Orthorhombic Sc2O2Se from first principles

This crystal was modelled from Sc2S2Se (Immm; itself a constructed crystal) by replacing S by O.

Method
r2SCAN: meta-GGA DFT (VASP), gave the structure
HSE06: hybrid DFT (VASP), at the r2SCAN geometry
PBEsol: plane-wave DFT (VASP), relaxed for itself
MACE-MPA-0: machine-learned potential, relaxed for itself

Computing times, on virtual CPUs of a shared Intel Xeon server
Method | k-points | One run
r2SCAN (VASP) | 7×7×7 | 2.1 min on 1 CPU
PBEsol (VASP) | 7×7×7 | 64 s on 1 CPU
LAK (VASP) | 7×7×7 | 3.2 min on 1 CPU
MS-PBEl (VASP) | 7×7×7 | 2.3 min on 1 CPU
HSE06 (VASP) | 8×8×8 | 14 min on 16 CPUs
PBE0 (VASP) | 4×4×4 | 4 min on 16 CPUs
MACE-MPA-0 | n/a | under 1 s on 1 CPU
One run is the wall time to compute the 5-atom cell from scratch, at fixed geometry with those k-points, plus any analysis of its bands, orbitals and charges, which differs between methods. HSE06 (VASP) takes its exact exchange from every second k-point along each axis. Semilocal runs correct the energies, forces and stresses of PBE0 (VASP) for a coarse k-mesh, and a single run's time leaves them out.

The cell's proportions changed by 29% as it relaxed.

Structure
The crystal is orthorhombic (Immm). Its primitive cell in JSON:
{"lattice_angstrom": [[0.0, -3.5634, 0.0], [0.0, 0.0, 3.9778], [-5.8848, 1.7817, -1.9889]], "species": ["O", "O", "Sc", "Sc", "Se"], "fractional": [[0.227, 0.727, 0.454], [0.773, 0.273, 0.546], [0.8281, 0.8281, 0.6562], [0.1719, 0.1719, 0.3438], [0.5, 0.0, 0.0]]}

Sc has 4 O at 2.09 to 2.14 and 2 Se at 2.70 Å.

Properties
Property | r2SCAN | HSE06 | PBEsol | MACE-MPA-0
Band gap (eV) | 2.47 | 3.18 | 2.07 | n/a
Formation energy (eV/atom) | −3.259 | n/a | −3.017 | −3.027
Volume per atom (Å³) | 16.68 | n/a | 16.34 | 16.96
Bulk modulus (GPa) | n/a | n/a | n/a | 90
Harmonic-mean electron mass (m_e) | 1.549 | n/a | 1.567 | n/a
Harmonic-mean hole mass (m_e) | 1.14 | n/a | 1.13 | n/a

In r2SCAN the gap is indirect; the valence edge is mainly Se p; the conduction edge is mainly Sc d.

Stability
At 0 K, MACE-MPA-0 finds it unstable, with imaginary vibration in a supercell of 40 atoms (down to 54i cm⁻¹).